Relaxed structures: Fm-3m Al(100) on P42/mnm TaO2(110)

5 cells of Al(100) on 2 of TaO2(110), with [011] along [001]; the film is strained by +1.5% and −0.5% in the plane and −0.4% along its normal. The learned potential PET-MAD placed the film on the substrate, for up to three pairs of terminations. DFT then relaxed up to 6 Å on each side of the interface, with the rest of the substrate held and the rest of the film rigid, and the same atoms of each slab alone.

The interface (Al30O32Ta16), relaxed in r2SCAN+rVV10:
78
Lattice="2.8534 0 0 0 13.9951 0 0 0 38.4" pbc="T T F"
O 0.005 0.003 6.809
O 0.005 7.001 6.809
O 1.433 2.078 7.941
O 1.432 4.9 7.923
O 1.433 9.075 7.941
O 1.432 11.897 7.923
Ta 1.433 6.985 8.062
Ta 1.433 13.983 8.062
Ta 0.011 3.491 8.38
Ta 0.011 10.488 8.38
O 0.003 6.989 9.551
O 0.003 13.986 9.551
O 2.853 3.501 10.227
O 2.853 10.499 10.227
O 1.423 1.504 11.63
O 1.426 5.492 11.634
O 1.423 8.502 11.63
O 1.426 12.49 11.634
Ta 0 -0.001 11.69
Ta 0 6.996 11.69
Ta 1.429 3.498 11.771
Ta 1.429 10.495 11.771
O 0 3.499 13.219
O 0 10.496 13.219
O 0 0 13.716
O 0 6.997 13.716
O 1.425 2.013 15.202
Ta 2.852 3.501 15.208
O 1.425 4.988 15.201
O 1.426 9.013 15.188
Ta 2.853 10.498 15.201
O 1.426 11.983 15.187
Ta 1.426 0.002 15.256
Ta 1.426 6.998 15.257
O 2.853 0.002 16.708
O 2.853 7 16.709
O 2.848 3.502 17.179
O 2.849 10.499 17.155
O 1.423 8.529 18.517
O 1.423 12.468 18.516
O 1.424 1.534 18.578
Ta 1.42 3.502 18.638
O 1.424 5.47 18.577
Ta 1.421 10.499 18.618
Ta 2.85 0.004 18.885
Ta 2.849 6.999 18.889
O 2.848 10.5 20.096
O 2.847 3.502 20.232
Al 1.42 13.647 21.249
Al 1.42 7.361 21.254
Al 2.844 2.043 21.569
Al 2.845 4.963 21.568
Al 2.844 10.477 21.874
Al 1.415 3.499 23.485
Al 1.416 8.97 23.547
Al 1.416 12.013 23.532
Al 1.415 0.728 23.651
Al 1.415 6.266 23.652
Al 2.842 10.495 25.41
Al 2.842 2.112 25.502
Al 2.842 4.879 25.503
Al 2.842 7.684 25.538
Al 2.842 13.3 25.531
Al 1.415 0.696 27.468
Al 1.415 3.495 27.468
Al 1.415 6.295 27.468
Al 1.415 9.093 27.468
Al 1.415 11.893 27.468
Al 2.841 2.094 29.473
Al 2.841 4.893 29.473
Al 2.841 7.692 29.473
Al 2.841 10.491 29.473
Al 2.841 13.29 29.473
Al 1.415 0.693 31.495
Al 1.415 3.492 31.495
Al 1.415 6.291 31.495
Al 1.415 9.09 31.495
Al 1.415 11.889 31.495

The strained slab of Fm-3m Al(100) alone (Al30), relaxed in r2SCAN+rVV10:
30
Lattice="2.8534 0 0 0 13.9951 0 0 0 24" pbc="T T F"
Al 2.838 2.098 7.106
Al 2.838 4.897 7.106
Al 2.838 7.696 7.106
Al 2.838 10.495 7.106
Al 2.838 13.294 7.106
Al 1.412 0.699 9.071
Al 1.412 3.498 9.071
Al 1.412 6.297 9.071
Al 1.412 9.096 9.071
Al 1.412 11.895 9.071
Al 2.838 2.099 11.005
Al 2.838 4.898 11.005
Al 2.838 7.697 11.005
Al 2.838 10.496 11.005
Al 2.838 13.295 11.005
Al 1.412 0.7 13.007
Al 1.412 3.499 13.007
Al 1.412 6.298 13.007
Al 1.412 9.097 13.007
Al 1.412 11.896 13.007
Al 2.838 2.097 15.013
Al 2.838 4.896 15.013
Al 2.838 7.695 15.013
Al 2.838 10.494 15.013
Al 2.838 13.293 15.013
Al 1.411 0.696 17.035
Al 1.411 3.496 17.035
Al 1.411 6.295 17.035
Al 1.411 9.094 17.035
Al 1.411 11.893 17.035
